Relaxed crystal structures

Pt2SbTe (P-6m2), relaxed in r2SCAN:
{"group": "P-6m2", "cell": {"a": 4.211, "c": 5.591}, "sites": [["Pt", "2g", 0, 0, 0.246], ["Sb", "1c", "1/3", "2/3", 0], ["Te", "1f", "2/3", "1/3", 0.5]]}

NiPt2Te2 (R-3m), relaxed in r2SCAN:
{"group": "R-3m", "cell": {"a": 3.982, "c": 20.778}, "sites": [["Ni", "3a", 0, 0, 0], ["Pt", "6c", 0, 0, 0.1311], ["Te", "6c", 0, 0, 0.4002]]}

CuPt2Te2 (R-3m), relaxed in r2SCAN:
{"group": "R-3m", "cell": {"a": 4.106, "c": 20.444}, "sites": [["Cu", "3a", 0, 0, 0], ["Pt", "6c", 0, 0, 0.1313], ["Te", "6c", 0, 0, 0.4058]]}

MgPt2Te2 (R-3m), relaxed in r2SCAN:
{"group": "R-3m", "cell": {"a": 4.202, "c": 21.258}, "sites": [["Mg", "3a", 0, 0, 0], ["Pt", "6c", 0, 0, 0.1323], ["Te", "6c", 0, 0, 0.4122]]}

NiPt4Te4 (P2/m), relaxed in r2SCAN:
{"group": "P2/m", "cell": {"a": 6.9, "b": 3.991, "c": 7.194, "beta": 107.74}, "sites": [["Ni", "1a", 0, 0, 0], ["Pt", "2m", 0.138, 0, 0.3955], ["Pt", "2n", 0.626, 0.5, 0.3873], ["Te", "2m", 0.4059, 0, 0.2035], ["Te", "2n", 0.9079, 0.5, 0.2104]]}

Pt2PbTe (P-6m2), relaxed in r2SCAN:
{"group": "P-6m2", "cell": {"a": 4.293, "c": 5.537}, "sites": [["Pt", "2g", 0, 0, 0.252], ["Pb", "1c", "1/3", "2/3", 0], ["Te", "1f", "2/3", "1/3", 0.5]]}

Pt2PbTe (R3m), relaxed in r2SCAN:
{"group": "R3m", "cell": {"a": 3.993, "c": 20.737}, "sites": [["Pt", "3a", 0, 0, 0.1232], ["Pt", "3a", 0, 0, 0.8578], ["Te", "3a", 0, 0, 0.3967], ["Pb", "3a", 0, 0, 0.5966]]}

Pt2Pb2Te (P63mc), relaxed in r2SCAN:
{"group": "P6_3mc", "cell": {"a": 4.628, "c": 13.101}, "sites": [["Pb", "2a", 0, 0, 0.25], ["Pt", "2b", "1/3", "2/3", 0.1473], ["Pt", "2b", "1/3", "2/3", 0.36], ["Te", "2b", "1/3", "2/3", 0.5782], ["Pb", "2b", "1/3", "2/3", 0.9249]]}

Pt2Te3 (R-3), relaxed in r2SCAN:
{"group": "R-3", "cell": {"a": 7.085, "c": 17.3}, "sites": [["Pt", "3a", 0, 0, 0], ["Pt", "3b", 0, 0, 0.5], ["Pt", "6c", 0, 0, 0.1693], ["Te", "18f", 0.3342, -0.0018, 0.0872]]}

Pt2PbTe (Pmmn), relaxed in r2SCAN:
{"group": "Pmmn", "origin": 2, "cell": {"a": 4.308, "b": 5.53, "c": 7.415}, "sites": [["Pt", "4e", 0.25, 0.5016, 0.2392], ["Pb", "2a", 0.25, 0.25, 0.5787], ["Te", "2b", 0.25, 0.75, 0.9086]]}

PbPt4Te3 (Pm), relaxed in r2SCAN-L:
{"group": "Pm", "cell": {"a": 6.92, "b": 4.052, "c": 7.353, "beta": 109.37}, "sites": [["Pt", "1a", 0.131, 0, 0.393], ["Pt", "1b", 0.6453, 0.5, 0.4298], ["Pt", "1a", 0.8941, 0, 0.6276], ["Pt", "1b", 0.3613, 0.5, 0.6144], ["Te", "1b", 0.8977, 0.5, 0.2224], ["Te", "1a", 0.4242, 0, 0.2461], ["Te", "1b", 0.1103, 0.5, 0.8117], ["Pb", "1a", 0.6122, 0, 0.8225]]}

HgPt4Te3 (Pm), relaxed in r2SCAN-L:
{"group": "Pm", "cell": {"a": 6.83, "b": 4.005, "c": 7.426, "beta": 110.19}, "sites": [["Pt", "1a", 0.131, 0, 0.393], ["Pt", "1b", 0.637, 0.5, 0.4048], ["Pt", "1a", 0.884, 0, 0.6091], ["Pt", "1b", 0.3678, 0.5, 0.6025], ["Te", "1b", 0.8955, 0.5, 0.206], ["Te", "1a", 0.4065, 0, 0.2268], ["Te", "1b", 0.1098, 0.5, 0.7936], ["Hg", "1a", 0.6208, 0, 0.8311]]}

HgPt4Te3 (Pm), relaxed in r2SCAN:
{"group": "Pm", "cell": {"a": 6.79, "b": 3.986, "c": 7.362, "beta": 110.7}, "sites": [["Pt", "1a", 0.131, 0, 0.393], ["Pt", "1b", 0.6374, 0.5, 0.4035], ["Pt", "1a", 0.8843, 0, 0.6082], ["Pt", "1b", 0.3706, 0.5, 0.6026], ["Te", "1b", 0.8939, 0.5, 0.2045], ["Te", "1a", 0.4054, 0, 0.2267], ["Te", "1b", 0.1122, 0.5, 0.7923], ["Hg", "1a", 0.6229, 0, 0.8283]]}

HgPt4Te3 (Cm), relaxed in r2SCAN:
{"group": "Cm", "cell": {"a": 13.9, "b": 4.007, "c": 6.658, "beta": 96.65}, "sites": [["Pt", "2a", 0.199, 0, 0.0753], ["Pt", "2a", 0.6942, 0, 0.5695], ["Pt", "2a", 0.3023, 0, 0.443], ["Pt", "2a", 0.8, 0, 0.9335], ["Te", "2a", 0.6005, 0, 0.2001], ["Te", "2a", 0.1063, 0, 0.7183], ["Te", "2a", 0.8905, 0, 0.2984], ["Hg", "2a", 0.4203, 0, 0.814]]}

HgPt4Te3 (R-3m), relaxed in r2SCAN:
{"group": "R-3m", "cell": {"a": 7.926, "c": 20.494}, "sites": [["Pt", "6c", 0, 0, 0.1225], ["Pt", "18h", 0.5065, 0.4935, 0.1358], ["Hg", "6c", 0, 0, 0.4], ["Te", "18h", 0.4966, 0.5034, 0.4016]]}

HgPt4Te3 (P63/mmc), relaxed in r2SCAN:
{"group": "P6_3/mmc", "cell": {"a": 3.924, "c": 29.08}, "sites": [["Hg", "2a", 0, 0, 0], ["Pt", "4e", 0, 0, 0.1479], ["Pt", "4f", "1/3", "2/3", 0.699], ["Te", "4f", "1/3", "2/3", 0.1041], ["Te", "2c", "1/3", "2/3", 0.25]]}

HgPt4Te3 (P-3m1), relaxed in r2SCAN:
{"group": "P-3m1", "cell": {"a": 3.942, "c": 27.365}, "sites": [["Te", "2d", "1/3", "2/3", 0.0552], ["Pt", "2c", 0, 0, 0.1009], ["Pt", "2d", "1/3", "2/3", 0.845], ["Te", "2d", "1/3", "2/3", 0.2091], ["Pt", "2d", "1/3", "2/3", 0.7372], ["Pt", "2c", 0, 0, 0.3168], ["Te", "2d", "1/3", "2/3", 0.363], ["Hg", "2d", "1/3", "2/3", 0.5387]]}
